Relaxed structures from a DFT study of these cases:
- an O vacancy near the interface of amorphous SiO2 on amorphous InGaZnO4
- an O vacancy with added H near the interface of amorphous SiO2 on amorphous InGaZnO4

They can include metastable forms and reference structures, such as a clean host or a free molecule. Learned potentials proposed many of the starting structures, and made any amorphous part.

A periodic cell (Ga20HIn20O149Si35Zn20, charge +2, net moment 1 μB), relaxed in r2SCAN:
245
Lattice="11 0 0 0 11 0 0 0 26.3236" pbc="T T T"
O 2.445 1.134 0.127
O 7.628 10.001 0.062
Si 9.315 9.985 0.102
O 6.933 1.904 0.349
O 9.875 0.436 0.393
O 4.602 3.174 0.445
Zn 0.399 5.78 0.506
O 1.401 7.561 0.547
Zn 8.988 2.046 0.621
Ga 6.343 0.213 0.654
In 5.356 5.98 0.911
O 9.499 5.967 1.027
O 6.654 7.556 1.142
O 9.836 8.945 1.266
O 0.954 4.619 2.018
In 8.541 7.411 2.105
Ga 0.596 8.528 2.075
In 1.898 1.063 2.229
O 8.958 3.204 2.155
O 6.183 10.911 2.42
O 4.349 5.362 2.592
Ga 10.572 3.667 2.833
Zn 2.651 4.313 2.898
O 0.739 10.314 2.944
O 2.23 8.226 3.027
O 3.49 10.791 3.05
O 5.983 2.87 3.125
Zn 5.058 9.463 3.127
O 0.354 2.034 3.2
O 10.577 7.375 3.221
O 3.059 2.494 3.482
Zn 7.823 2.462 3.493
Ga 5.643 4.56 3.745
Zn 3.503 6.949 3.659
O 7.994 8.553 3.815
In 4.953 1.228 3.868
O 7.117 5.671 3.886
Zn 7.421 10.365 3.999
Ga 2.222 9.8 4.062
Zn 0.539 6 4.24
O 5.008 7.951 4.264
O 8.551 0.855 4.356
O 10.296 4.466 4.534
O 2.399 5.569 4.518
In 10.676 0.646 4.629
In 9.776 8.301 4.946
Zn 6.756 7.351 4.995
O 5.719 10.559 4.951
O 1.827 0.53 5.28
Ga 2.631 2.178 5.312
O 4.842 4.628 5.413
In 8.372 4.928 5.471
O 7.302 3.126 5.557
O 2.69 9.021 5.681
O 10.793 9.85 5.745
O 4.389 1.92 5.877
O 8.604 6.933 5.993
O 0.232 7 6.041
Zn 4.826 9.138 6.043
Ga 3.187 4.994 6.197
O 1.911 3.549 6.333
O 10.26 1.839 6.353
Zn 10.922 3.659 6.396
In 8.13 1.384 6.499
Ga 1.807 7.704 6.637
Ga 5.651 3.485 6.709
O 6.2 7.905 6.941
O 8.217 10.374 7.051
In 1.995 10.547 7.229
O 9.516 4.756 7.314
O 2.965 6.445 7.258
Ga 10.003 6.625 7.52
O 6.211 1.764 7.62
O 6.684 4.885 7.601
Zn 10.066 9.891 7.627
O 4.211 10.13 7.627
Ga 4.56 0.932 7.669
Ga 7.534 8.841 7.829
O 4.064 3.972 7.874
O 2.777 1.348 8.011
O 1.58 8.678 8.215
O 9.261 8.18 8.268
Ga 2.451 3.089 8.432
Zn 5.745 6.568 8.397
O 0.35 0.018 8.478
Zn 10.462 1.71 8.486
O 8.572 2.226 8.484
Ga 7.99 4.024 8.646
O 0.406 6.189 8.745
O 0.614 3.3 8.771
In 2.324 6.959 9.401
O 4.37 7.611 9.44
Ga 6.761 1.474 9.477
O 6.878 9.224 9.514
O 4.99 0.732 9.686
Ga 10.807 4.723 9.667
In 4.761 9.597 9.777
O 6.643 3.314 9.917
Zn 4.857 4.108 9.853
O 8.972 4.951 9.92
Zn 0.944 9.676 10.042
O 3.16 3.026 10.219
O 6.311 6.132 10.406
O 3.503 5.549 10.562
O 2.854 10.14 10.755
O 10.319 10.38 10.842
O 7.676 0.706 10.852
In 8.381 9.63 10.919
In 3.167 1.144 11.037
O 1.415 8.005 11.075
Ga 7.95 5.867 11.232
O 0.562 5.002 11.323
Ga 4.795 6.721 11.326
O 9.787 2.54 11.403
Zn 2.375 4.252 11.52
O 8.975 7.336 11.649
Ga 10.595 0.924 11.855
In 7.763 2.647 11.859
O 1.292 1.643 11.974
O 4.79 8.514 11.999
O 5.713 2.495 12.326
In 0.171 6.928 12.364
Zn 10.589 3.859 12.613
O 7.614 4.651 12.572
In 2.717 8.944 12.747
O 7.597 9.488 12.835
O 3.615 1.117 13.097
O 4.591 5.728 13.055
O 9.931 0.07 13.412
O 2.475 4.176 13.446
O 2.214 6.877 13.381
Si 5.133 1.542 13.543
Ga 5.777 9.202 13.521
O 10.242 5.52 13.638
Zn 8.533 7.906 13.563
O 5.949 0.137 13.657
O 10.426 8.41 13.69
O 1.378 10.189 13.74
Zn 7.923 0.2 13.792
In 5.982 4.238 13.911
Si 3.138 5.63 13.886
In 1.91 2.054 14.019
O 8.227 2.113 14.014
O 10.861 2.698 14.135
Si 10.849 9.907 14.148
O 6.65 7.748 14.377
O 4.096 9.209 14.493
O 5.146 2.546 14.78
Si 9.476 2.567 14.984
Si 9.774 5.477 15.191
O 8.667 6.674 15.403
O 9.102 4.05 15.532
O 6.376 5.312 15.549
O 3.455 5.642 15.468
Si 7.012 6.749 15.622
O 10.379 10.045 15.707
O 2.094 2.036 15.996
O 0.056 5.713 16.128
Si 4.06 9.689 16.068
O 9.727 1.562 16.219
O 5.391 10.584 16.267
O 2.749 10.527 16.467
O 7.902 10.774 16.458
Si 9.509 0.019 16.66
O 4.41 3.724 17.044
Si 3.618 5.107 16.998
O 6.652 7.442 17.032
Si 2.47 0.996 17.14
O 4.206 8.454 17.088
Si 6.513 0.174 17.248
O 6.318 1.772 17.418
O 2.119 4.947 17.611
Si 0.609 5.515 17.623
Si 4.961 2.518 17.937
Si 5.257 7.501 17.863
O 3.791 1.403 18.007
O 4.477 6.098 17.955
O 1.279 0.893 18.228
O 9.917 10.766 18.192
O 0.594 6.985 18.307
O 10.63 4.538 18.473
O 6.458 10.506 18.726
Si 10.927 0.701 19.057
O 10.103 2.074 19.291
O 5.713 8.053 19.327
O 5.316 3.106 19.416
O 2.61 8.111 19.635
Si 10.357 3.588 19.745
Si 1.16 7.391 19.747
Si 5.878 9.571 19.902
O 4.372 9.944 20.401
O 0.269 0.046 20.49
O 3.087 4.024 20.503
O 0.159 8.414 20.498
O 0.629 3.549 20.738
Si 4.67 3.838 20.679
O 9.112 4.139 20.652
O 1.339 6.069 20.659
O 5.239 5.338 20.932
Si 3.329 8.823 20.905
Si 1.747 4.602 21.154
O 6.783 9.702 21.236
Si 0.598 9.729 21.345
O 2.169 9.58 21.747
O 4.007 7.638 21.81
O 4.929 2.962 22.018
Si 4.981 6.392 22.123
Si 8.796 3.922 22.215
O 7.544 2.936 22.4
O 6.448 6.946 22.466
O 10.804 9.798 22.738
O 6.075 0.762 22.806
O 1.882 4.712 22.781
Si 6.733 10.286 22.759
Si 6.124 2.355 22.9
O 8.919 7.946 22.853
O 10.11 3.371 22.987
O 8.465 5.32 23.02
Si 7.844 6.812 23.215
O 8.287 10.478 23.217
O 4.334 5.561 23.416
Si 9.441 9.378 23.445
O 5.949 9.328 23.791
Si 2.859 5.147 23.969
O 3.06 0.938 24.244
O 5.871 2.838 24.438
Si 10.511 3.465 24.545
O 0.672 2.337 24.817
O 2.365 6.466 24.814
O 7.568 6.875 24.832
O 2.88 3.695 24.911
Si 2.241 2.147 25.01
O 9.74 9.267 25.033
O 10.878 4.949 25.103
O 9.123 3.175 25.371
O 2.625 9.398 25.409
Si 3.314 10.882 25.51
In 6.276 8.473 25.579
In 8.616 5.231 25.695
Si 2.656 7.761 25.821
Si 6.056 3.096 26.006
H 3.922 3.486 26.134
O 4.792 10.696 26.109
O 6.676 4.579 26.317
O 4.23 7.516 26.255

A periodic cell (Ga20HIn20O149Si35Zn20, charge +3), relaxed in r2SCAN:
245
Lattice="11 0 0 0 11 0 0 0 26.3236" pbc="T T T"
Si 9.447 9.896 0.118
O 6.975 1.753 0.225
O 7.767 9.757 0.231
O 4.847 3.422 0.442
O 9.886 0.349 0.547
O 2.622 2.026 0.5
Zn 0.582 5.694 0.497
O 1.634 7.468 0.518
H 4.006 2.897 0.55
Ga 6.498 0.062 0.652
Zn 9.066 2.003 0.665
In 5.478 5.583 0.906
O 9.659 5.887 0.959
O 10.071 8.78 1.138
O 6.772 7.167 1.323
Ga 0.778 8.473 2.025
In 8.727 7.305 2.089
In 1.972 1.111 2.229
O 8.993 3.182 2.173
O 0.997 4.675 2.157
O 6.234 10.872 2.413
O 4.419 5.304 2.643
Ga 10.604 3.654 2.866
O 0.846 10.307 2.885
Zn 2.701 4.294 2.976
O 2.382 8.243 3.001
O 6.039 2.845 3.129
O 3.561 10.826 3.076
O 0.401 2.029 3.22
O 10.709 7.356 3.2
Zn 5.08 9.477 3.186
Zn 7.88 2.444 3.536
O 3.12 2.496 3.554
Zn 3.604 6.925 3.657
O 8.112 8.52 3.743
Ga 5.697 4.516 3.813
In 5.015 1.225 3.909
O 7.172 5.609 3.952
Zn 7.496 10.318 3.979
Ga 2.281 9.815 4.054
Zn 0.604 5.939 4.226
O 5.09 7.944 4.282
O 8.603 0.819 4.356
In 10.728 0.641 4.629
O 10.311 4.452 4.561
O 2.476 5.593 4.557
In 9.863 8.264 4.918
Zn 6.843 7.343 4.962
O 5.799 10.539 4.952
O 1.871 0.518 5.288
Ga 2.684 2.159 5.366
O 4.88 4.582 5.452
In 8.387 4.904 5.549
O 7.34 3.076 5.561
O 2.749 9.013 5.661
O 10.846 9.834 5.705
O 4.445 1.888 5.91
O 8.661 6.936 5.975
O 0.291 6.976 6.029
Zn 4.888 9.122 6.065
Ga 3.238 4.986 6.233
O 10.298 1.828 6.352
O 1.952 3.549 6.35
Zn 10.961 3.648 6.412
In 8.174 1.354 6.516
Ga 1.87 7.687 6.611
Ga 5.69 3.45 6.749
O 6.254 7.885 6.941
O 8.273 10.342 7.018
In 2.05 10.528 7.23
O 9.57 4.754 7.335
O 3.03 6.451 7.271
Ga 10.061 6.625 7.517
O 6.257 1.737 7.649
O 6.749 4.865 7.574
Zn 10.122 9.863 7.599
O 4.246 10.12 7.634
Ga 4.595 0.919 7.708
Ga 7.58 8.832 7.83
O 4.106 3.962 7.894
O 2.806 1.351 7.998
O 1.589 8.665 8.176
O 9.307 8.17 8.262
O 0.39 0.008 8.448
Ga 2.478 3.089 8.446
Zn 5.757 6.58 8.397
Zn 10.501 1.696 8.491
O 8.614 2.217 8.495
Ga 8.021 4.009 8.665
O 0.445 6.17 8.739
O 0.638 3.295 8.782
In 2.326 6.985 9.403
O 4.375 7.631 9.44
Ga 6.781 1.465 9.511
O 6.907 9.253 9.498
O 5.004 0.732 9.704
Ga 10.815 4.719 9.673
In 4.784 9.601 9.817
O 6.662 3.317 9.91
Zn 4.875 4.12 9.892
O 8.979 4.983 9.916
Zn 0.941 9.71 10.036
O 3.176 3.038 10.226
O 6.29 6.126 10.381
O 3.494 5.565 10.55
O 2.846 10.163 10.748
O 10.308 10.439 10.79
O 7.686 0.723 10.902
In 8.401 9.626 10.923
In 3.161 1.161 11.048
O 1.385 8.041 11.052
Ga 7.939 5.901 11.213
O 0.55 5.031 11.329
Ga 4.78 6.742 11.32
O 9.772 2.602 11.391
Zn 2.361 4.272 11.505
O 8.948 7.381 11.624
Ga 10.568 0.975 11.822
In 7.747 2.704 11.864
O 1.273 1.678 11.951
O 4.775 8.543 11.982
O 5.682 2.532 12.297
In 0.147 6.963 12.355
Zn 10.571 3.904 12.63
O 7.578 4.707 12.565
In 2.68 8.988 12.741
O 7.565 9.5 12.814
O 4.562 5.764 13.042
O 3.593 1.155 13.1
O 2.183 6.919 13.346
O 9.897 0.108 13.361
O 2.441 4.215 13.427
Si 5.116 1.583 13.526
Ga 5.742 9.245 13.514
O 5.927 0.172 13.63
O 10.188 5.572 13.628
Zn 8.495 7.929 13.568
Zn 7.898 0.246 13.673
O 10.388 8.451 13.661
O 1.333 10.232 13.74
In 5.957 4.285 13.916
Si 3.101 5.67 13.86
In 1.872 2.088 13.996
O 8.188 2.148 13.986
O 10.819 2.723 14.139
Si 10.797 9.949 14.129
O 6.593 7.789 14.365
O 4.043 9.286 14.46
O 5.155 2.581 14.766
Si 9.423 2.599 14.976
Si 9.71 5.52 15.181
O 3.394 5.703 15.441
O 8.605 6.721 15.398
O 9.04 4.087 15.505
O 6.322 5.363 15.555
Si 6.948 6.805 15.623
O 10.277 10.085 15.672
O 2.139 2.159 15.953
Si 3.987 9.76 16.039
O 10.986 5.755 16.123
O 9.634 1.589 16.211
O 5.338 10.617 16.264
O 2.701 10.634 16.45
O 7.838 10.769 16.586
Si 9.44 0.047 16.672
O 4.361 3.778 16.979
Si 3.544 5.146 16.96
O 6.553 7.512 17.018
O 4.077 8.493 17.028
Si 2.453 1.116 17.112
Si 6.427 0.216 17.281
O 6.277 1.823 17.402
O 2.054 4.986 17.583
Si 0.54 5.534 17.614
Si 5.133 7.551 17.81
Si 4.936 2.606 17.899
O 4.391 6.136 17.926
O 3.76 1.496 18.017
O 1.218 1.086 18.148
O 9.935 10.805 18.18
O 0.478 6.985 18.337
O 10.596 4.51 18.444
O 6.235 10.6 18.78
Si 10.928 0.768 19.026
O 5.329 3.269 19.339
O 5.515 8.111 19.285
O 10.047 2.087 19.376
O 2.436 8.094 19.736
Si 10.41 3.602 19.759
Si 0.972 7.394 19.801
Si 5.629 9.606 19.884
O 0.404 0.06 20.39
O 3.176 4.363 20.44
O 10.956 8.438 20.511
O 4.14 9.96 20.466
O 0.77 3.507 20.633
Si 4.743 4.051 20.596
O 9.263 4.258 20.737
O 1.111 6.079 20.734
O 5.423 5.503 20.906
Si 3.137 8.808 21.008
Si 1.759 4.662 21.125
O 6.542 9.613 21.237
Si 0.403 9.768 21.328
O 4.984 3.139 21.924
O 3.953 7.655 21.856
O 1.928 9.48 21.893
Si 5.005 6.459 22.139
Si 8.921 3.974 22.277
O 6.188 0.911 22.441
O 7.62 3.053 22.399
O 10.321 10.076 22.5
O 1.929 4.676 22.739
O 6.408 7.09 22.675
Si 6.355 10.347 22.654
Si 6.171 2.47 22.759
O 8.97 7.885 22.863
O 10.219 3.358 23.017
O 8.507 5.328 23.176
O 4.409 5.505 23.342
Si 7.854 6.829 23.309
Si 9.213 9.391 23.427
O 5.026 9.882 23.53
O 7.705 10.047 23.529
Si 2.993 4.926 23.908
O 5.882 2.681 24.351
Si 10.716 3.285 24.562
O 3.247 0.67 24.697
O 3.121 3.478 24.682
O 0.884 2.157 24.761
Si 4.03 10.232 24.78
O 2.504 6.138 24.903
O 7.652 6.936 24.936
O 9.789 9.411 24.936
O 3.025 8.961 25.049
O 0.053 4.776 25.146
Si 2.453 2.061 25.196
O 9.31 3.006 25.373
In 8.837 5.125 25.606
Si 2.879 7.478 25.758
Si 6.181 3.005 25.879
In 6.351 8.258 25.932
O 5.137 10.145 26.048
O 6.911 4.443 26.128
O 4.439 7.181 26.269

A periodic cell (Ga20HIn20O149Si35Zn20, charge +3), relaxed in r2SCAN:
245
Lattice="11 0 0 0 11 0 0 0 26.3236" pbc="T T T"
O 7.66 9.982 0.097
Si 9.348 9.98 0.109
O 2.51 1.139 0.207
O 7.024 1.878 0.299
O 9.919 0.42 0.43
Zn 0.377 5.804 0.513
Zn 9.041 2.036 0.632
O 4.683 2.96 0.624
O 1.412 7.569 0.552
Ga 6.391 0.214 0.663
In 5.351 5.986 0.867
O 9.454 5.952 1.01
O 6.641 7.553 1.14
O 9.858 8.932 1.27
H 5.004 2.888 1.558
O 0.911 4.654 2.06
In 8.54 7.421 2.074
Ga 0.606 8.522 2.071
In 1.883 1.05 2.235
O 8.926 3.191 2.177
O 6.179 10.931 2.434
O 4.347 5.343 2.541
Ga 10.537 3.667 2.846
Zn 2.618 4.313 2.896
O 0.742 10.313 2.939
O 2.233 8.23 3.033
O 5.9 2.866 3.065
Zn 5.057 9.463 3.125
O 3.487 10.786 3.071
O 0.338 2.033 3.186
O 10.577 7.364 3.208
O 3.039 2.492 3.47
Zn 7.775 2.46 3.492
Ga 5.616 4.568 3.744
Zn 3.497 6.946 3.66
O 7.988 8.542 3.79
In 4.937 1.196 3.907
O 7.092 5.653 3.883
Zn 7.422 10.349 3.999
Ga 2.208 9.799 4.074
Zn 0.527 5.979 4.222
O 5.009 7.94 4.241
O 8.528 0.852 4.345
O 10.269 4.462 4.542
O 2.398 5.568 4.5
In 10.656 0.649 4.619
In 9.768 8.277 4.929
Zn 6.754 7.349 4.99
O 5.721 10.532 4.961
O 1.807 0.525 5.274
Ga 2.608 2.173 5.311
O 4.812 4.612 5.396
O 7.262 3.105 5.493
In 8.34 4.913 5.48
O 2.683 9.017 5.683
O 10.763 9.845 5.709
O 4.37 1.915 5.862
O 8.583 6.922 5.961
O 0.221 6.99 6.024
Zn 4.813 9.125 6.058
Ga 3.165 4.99 6.197
O 10.236 1.837 6.338
O 1.886 3.554 6.303
Zn 10.902 3.654 6.411
In 8.112 1.385 6.492
Ga 1.788 7.7 6.635
Ga 5.62 3.481 6.707
O 6.194 7.906 6.939
O 8.201 10.376 7.04
O 2.958 6.45 7.243
In 1.99 10.543 7.238
O 9.496 4.757 7.302
Ga 9.995 6.617 7.511
O 6.191 1.775 7.602
O 6.68 4.877 7.557
Zn 10.056 9.889 7.606
O 4.193 10.13 7.629
Ga 4.545 0.929 7.69
Ga 7.522 8.851 7.839
O 4.037 3.975 7.856
O 2.759 1.363 7.971
O 9.252 8.175 8.228
O 1.548 8.677 8.203
Ga 2.431 3.091 8.437
Zn 5.731 6.577 8.402
O 0.331 0.02 8.459
Zn 10.435 1.704 8.501
O 8.552 2.236 8.467
Ga 7.965 4.032 8.648
O 0.401 6.177 8.724
O 0.59 3.304 8.751
In 2.304 6.971 9.404
O 4.348 7.62 9.429
Ga 6.74 1.491 9.474
O 6.874 9.229 9.524
O 4.972 0.74 9.672
Ga 10.789 4.726 9.668
In 4.754 9.599 9.804
O 6.618 3.329 9.898
Zn 4.835 4.111 9.878
O 8.954 4.977 9.898
Zn 0.918 9.691 10.059
O 3.138 3.028 10.211
O 6.29 6.134 10.39
O 3.485 5.552 10.554
O 2.836 10.153 10.744
O 7.653 0.719 10.837
O 10.297 10.419 10.832
In 8.362 9.659 10.957
In 3.141 1.153 11.058
O 1.393 8.015 11.067
Ga 7.933 5.876 11.228
O 0.54 5.015 11.319
Ga 4.779 6.724 11.33
O 9.763 2.559 11.397
Zn 2.35 4.258 11.521
O 8.951 7.347 11.651
Ga 10.576 0.95 11.876
In 7.743 2.629 11.885
O 1.273 1.674 11.976
O 4.782 8.528 11.984
O 5.682 2.498 12.301
In 0.157 6.942 12.376
Zn 10.554 3.884 12.618
O 7.598 4.65 12.558
In 2.706 8.954 12.757
O 7.593 9.507 12.871
O 4.577 5.737 13.046
O 3.591 1.127 13.106
O 9.905 0.082 13.417
O 2.46 4.189 13.441
O 2.205 6.889 13.37
Si 5.114 1.554 13.533
Ga 5.765 9.212 13.525
O 5.931 0.15 13.646
Zn 8.519 7.908 13.576
O 10.241 5.541 13.657
O 10.414 8.428 13.689
O 1.36 10.21 13.715
Zn 7.9 0.194 13.91
In 5.974 4.253 13.915
Si 3.126 5.64 13.885
In 1.892 2.08 14.033
O 8.207 2.123 14.027
O 10.838 2.711 14.125
Si 10.838 9.925 14.146
O 6.619 7.739 14.36
O 4.082 9.218 14.483
O 5.137 2.562 14.765
Si 9.46 2.588 14.989
Si 9.76 5.499 15.21
O 8.647 6.696 15.398
O 9.081 4.07 15.529
O 3.44 5.648 15.465
O 6.368 5.316 15.554
Si 6.989 6.76 15.62
O 10.391 10.07 15.711
O 2.072 2.062 16.007
Si 4.047 9.701 16.062
O 9.727 1.589 16.223
O 0.021 5.728 16.172
O 5.394 10.575 16.252
O 2.744 10.556 16.444
O 7.903 10.802 16.398
Si 9.512 0.045 16.656
O 4.407 3.734 17.035
Si 3.599 5.109 16.998
O 6.622 7.462 17.021
Si 2.459 1.013 17.142
O 4.176 8.467 17.082
Si 6.515 0.18 17.225
O 6.31 1.775 17.392
O 2.101 4.927 17.606
Si 0.599 5.52 17.659
Si 4.96 2.527 17.928
Si 5.229 7.515 17.859
O 3.786 1.416 18.002
O 4.449 6.112 17.95
O 1.267 0.888 18.227
O 9.886 10.8 18.195
O 0.635 6.992 18.334
O 10.617 4.569 18.537
O 6.494 10.507 18.699
Si 10.919 0.71 19.068
O 10.12 2.092 19.328
O 5.701 8.071 19.315
O 5.338 3.116 19.401
O 2.65 8.149 19.644
Si 10.359 3.603 19.802
Si 1.221 7.391 19.768
Si 5.901 9.587 19.884
O 4.407 9.992 20.395
O 0.258 0.026 20.486
O 3.092 3.927 20.517
O 0.208 8.387 20.542
Si 4.685 3.836 20.668
O 9.111 4.117 20.74
O 1.454 6.064 20.66
O 0.626 3.581 20.797
O 5.176 5.367 20.899
Si 3.367 8.871 20.909
Si 1.795 4.589 21.18
O 6.814 9.702 21.217
Si 0.626 9.729 21.355
O 4.064 7.7 21.82
O 2.202 9.625 21.75
O 5.012 2.99 22.01
Si 5.007 6.423 22.102
Si 8.843 3.897 22.311
O 6.514 6.913 22.392
O 7.602 2.911 22.561
Si 6.756 10.274 22.742
O 6.092 0.747 22.806
O 1.961 4.721 22.803
O 10.832 9.795 22.751
Si 6.14 2.337 22.933
O 8.956 7.922 22.889
O 10.18 3.368 23.061
O 8.498 5.299 23.134
Si 7.856 6.806 23.226
O 8.304 10.457 23.222
O 4.401 5.62 23.429
Si 9.469 9.368 23.45
O 5.969 9.303 23.767
Si 2.935 5.174 23.991
O 3.159 1.016 24.336
O 5.781 2.775 24.474
Si 10.607 3.504 24.609
O 2.405 6.515 24.798
O 7.516 6.883 24.838
O 0.796 2.427 24.947
O 3.003 3.781 24.962
O 9.767 9.269 25.042
Si 2.384 2.258 25.109
O 10.912 5.016 25.115
O 9.214 3.204 25.437
O 2.651 9.431 25.448
In 8.595 5.226 25.65
In 6.27 8.505 25.576
Si 3.358 10.91 25.56
Si 2.665 7.784 25.82
Si 6.041 3.037 26.019
O 4.844 10.652 26.138
O 6.612 4.555 26.298
O 4.235 7.53 26.286

A periodic cell (Ga20HIn20O149Si35Zn20, charge +1), relaxed in r2SCAN:
245
Lattice="11 0 0 0 11 0 0 0 26.3236" pbc="T T T"
O 6.434 4.402 0.052
O 4.317 2.631 0.205
O 7.722 10.045 0.182
Si 9.386 10.056 0.156
O 6.832 1.802 0.317
O 1.503 7.499 0.494
O 9.982 0.513 0.616
Zn 8.808 2.066 0.635
Zn 0.304 5.872 0.604
Ga 6.276 0.125 0.749
O 2.142 10.459 0.797
H 2.145 2.353 0.866
In 5.345 5.945 0.924
O 9.35 5.958 1.064
O 6.584 7.586 1.137
O 9.985 8.961 1.2
In 0.943 0.878 1.601
In 8.546 7.56 1.972
Ga 0.873 8.594 1.997
O 8.892 3.225 2.166
O 0.847 4.764 2.176
O 6.052 10.8 2.499
O 4.313 5.426 2.609
Zn 4.612 9.434 2.818
Ga 10.496 3.681 2.87
Zn 2.592 4.344 2.901
O 2.589 8.479 2.887
O 5.949 2.889 3.094
O 10.806 7.444 3.134
O 0.599 10.257 3.083
O 0.304 2.04 3.17
O 3.557 10.932 3.423
Zn 7.772 2.49 3.525
O 3.166 2.74 3.66
O 8.062 8.573 3.721
Ga 5.532 4.537 3.78
Zn 3.55 7.062 3.824
O 6.988 5.672 3.936
Zn 7.35 10.338 3.902
In 4.948 1.306 3.996
Ga 2.166 10.019 4.107
O 8.533 0.846 4.245
Zn 0.525 5.958 4.173
O 5.053 8.203 4.311
O 10.224 4.477 4.56
O 2.401 5.702 4.56
In 10.601 0.692 4.684
In 9.861 8.285 4.822
Zn 6.768 7.411 4.944
Ga 2.546 2.239 5.278
O 6.117 10.957 5.293
O 1.671 0.629 5.395
O 7.208 3.129 5.544
O 4.775 4.66 5.461
In 8.274 4.941 5.485
O 2.51 9.084 5.659
O 10.549 9.899 5.796
O 8.604 6.966 5.886
O 4.253 1.932 5.998
O 0.205 6.998 6.018
Zn 5.007 9.378 5.979
Ga 3.11 5.013 6.224
O 10.056 1.877 6.346
In 7.867 1.252 6.385
O 1.821 3.582 6.382
Zn 10.822 3.654 6.426
Ga 1.764 7.729 6.628
Ga 5.559 3.513 6.75
O 6.213 7.968 6.936
O 9.429 4.79 7.313
O 2.925 6.484 7.27
In 1.96 10.572 7.265
Ga 9.966 6.638 7.468
O 8.13 10.522 7.494
O 6.619 4.921 7.605
O 4.182 10.157 7.57
Ga 4.497 0.968 7.718
O 6.116 1.858 7.654
Zn 10.002 9.898 7.685
O 3.975 4.009 7.909
Ga 7.505 8.843 7.917
O 2.726 1.318 8.215
O 1.523 8.692 8.224
O 9.224 8.15 8.26
Zn 10.319 1.694 8.42
Ga 2.364 3.097 8.438
Zn 5.686 6.604 8.365
O 0.298 0.047 8.49
O 8.463 2.245 8.476
Ga 7.919 4.039 8.646
O 0.362 6.178 8.714
O 0.518 3.282 8.773
Ga 6.796 1.485 9.437
In 2.271 6.968 9.385
O 4.325 7.619 9.423
Ga 10.742 4.729 9.649
O 6.826 9.076 9.626
O 5.008 0.702 9.691
In 4.737 9.595 9.772
O 6.592 3.324 9.937
Zn 4.809 4.119 9.866
O 8.913 4.958 9.921
Zn 0.89 9.681 10.028
O 3.107 3.063 10.235
O 6.247 6.104 10.409
O 3.432 5.582 10.571
O 2.814 10.131 10.726
O 7.641 0.705 10.862
O 10.273 10.366 10.859
In 3.092 1.145 10.953
In 8.328 9.65 10.953
O 1.362 8.012 11.066
Ga 7.892 5.864 11.233
O 0.498 5.014 11.309
Ga 4.747 6.727 11.314
O 9.733 2.546 11.412
Zn 2.314 4.276 11.521
O 8.929 7.322 11.668
Ga 10.539 0.929 11.843
O 1.238 1.638 11.948
In 7.713 2.648 11.854
O 4.749 8.515 11.987
O 5.672 2.515 12.327
In 0.122 6.934 12.353
Zn 10.539 3.87 12.605
O 7.582 4.651 12.585
In 2.678 8.952 12.711
O 7.573 9.495 12.883
O 3.563 1.108 13.025
O 4.543 5.724 13.046
O 9.894 0.08 13.419
O 2.421 4.186 13.446
O 2.172 6.888 13.366
Si 5.067 1.532 13.505
Ga 5.74 9.196 13.505
O 5.896 0.138 13.63
Zn 8.502 7.896 13.568
O 10.243 5.525 13.661
O 10.397 8.42 13.689
O 1.353 10.203 13.71
Zn 7.875 0.202 13.856
In 5.917 4.215 13.887
Si 3.091 5.639 13.872
In 1.877 2.042 13.987
O 8.185 2.116 14.028
O 10.829 2.705 14.122
Si 10.829 9.918 14.129
O 6.585 7.702 14.331
O 4.056 9.213 14.467
O 5.045 2.524 14.752
Si 9.447 2.577 14.974
Si 9.745 5.48 15.202
O 8.624 6.672 15.381
O 9.071 4.053 15.533
O 6.352 5.272 15.526
O 3.409 5.666 15.455
Si 6.963 6.72 15.58
O 10.417 10.064 15.705
O 2.057 2.031 15.971
Si 4.036 9.68 16.042
O 9.723 1.584 16.216
O 10.992 5.715 16.183
O 5.402 10.523 16.239
O 7.918 10.776 16.354
O 2.753 10.547 16.46
Si 9.521 0.036 16.629
O 4.407 3.735 16.977
Si 3.584 5.099 16.969
O 6.601 7.422 16.982
O 4.153 8.433 17.048
Si 2.465 1.016 17.128
Si 6.534 0.163 17.172
O 6.318 1.758 17.297
O 2.093 4.878 17.582
Si 0.598 5.486 17.653
Si 5.214 7.494 17.823
Si 4.991 2.534 17.854
O 4.428 6.095 17.938
O 3.8 1.44 17.973
O 1.278 0.895 18.226
O 9.89 10.791 18.17
O 0.67 6.96 18.323
O 10.632 4.535 18.548
O 6.551 10.52 18.659
Si 10.925 0.683 19.058
O 5.46 3.155 19.285
O 5.718 8.08 19.255
O 10.122 2.059 19.355
O 2.704 8.121 19.604
Si 1.298 7.327 19.749
Si 10.439 3.561 19.823
Si 5.93 9.594 19.824
O 4.43 10.03 20.283
O 0.254 10.942 20.448
O 3.249 3.864 20.46
Si 4.849 3.873 20.579
O 1.574 5.971 20.577
O 0.285 8.294 20.558
O 0.78 3.47 20.706
O 9.29 4.128 20.843
O 5.26 5.433 20.78
Si 3.429 8.89 20.84
Si 1.93 4.497 21.11
O 6.825 9.665 21.164
Si 0.678 9.669 21.331
O 4.204 7.769 21.735
O 2.264 9.634 21.678
O 5.3 3.059 21.893
Si 5.111 6.462 22.016
Si 9.026 3.874 22.417
O 6.629 6.895 22.355
O 7.848 2.793 22.588
O 6.168 0.74 22.713
O 2.074 4.625 22.714
O 10.913 9.713 22.735
Si 6.837 10.267 22.681
Si 6.327 2.327 22.876
O 9.009 7.898 23.074
O 8.408 10.476 23.052
O 10.378 3.417 23.184
O 8.538 5.255 23.203
O 4.457 5.674 23.302
Si 7.892 6.766 23.313
Si 9.53 9.399 23.451
O 6.138 9.303 23.759
Si 3.002 5.21 23.883
O 5.931 2.777 24.381
O 2.324 6.537 24.542
Si 10.767 3.556 24.765
O 7.442 6.792 24.895
O 3.135 4.035 24.996
O 9.836 9.543 25.03
O 2.99 0.99 25.146
O 2.814 9.166 25.054
O 1.038 2.672 25.228
O 10.816 5.119 25.219
O 9.302 3.157 25.483
In 6.137 8.488 25.585
Si 2.727 2.557 25.698
In 8.508 5.113 25.733
Si 2.682 7.652 25.652
Si 3.181 10.543 25.872
Si 5.801 2.918 25.971
O 4.235 7.317 26.145
O 4.796 10.288 26.305
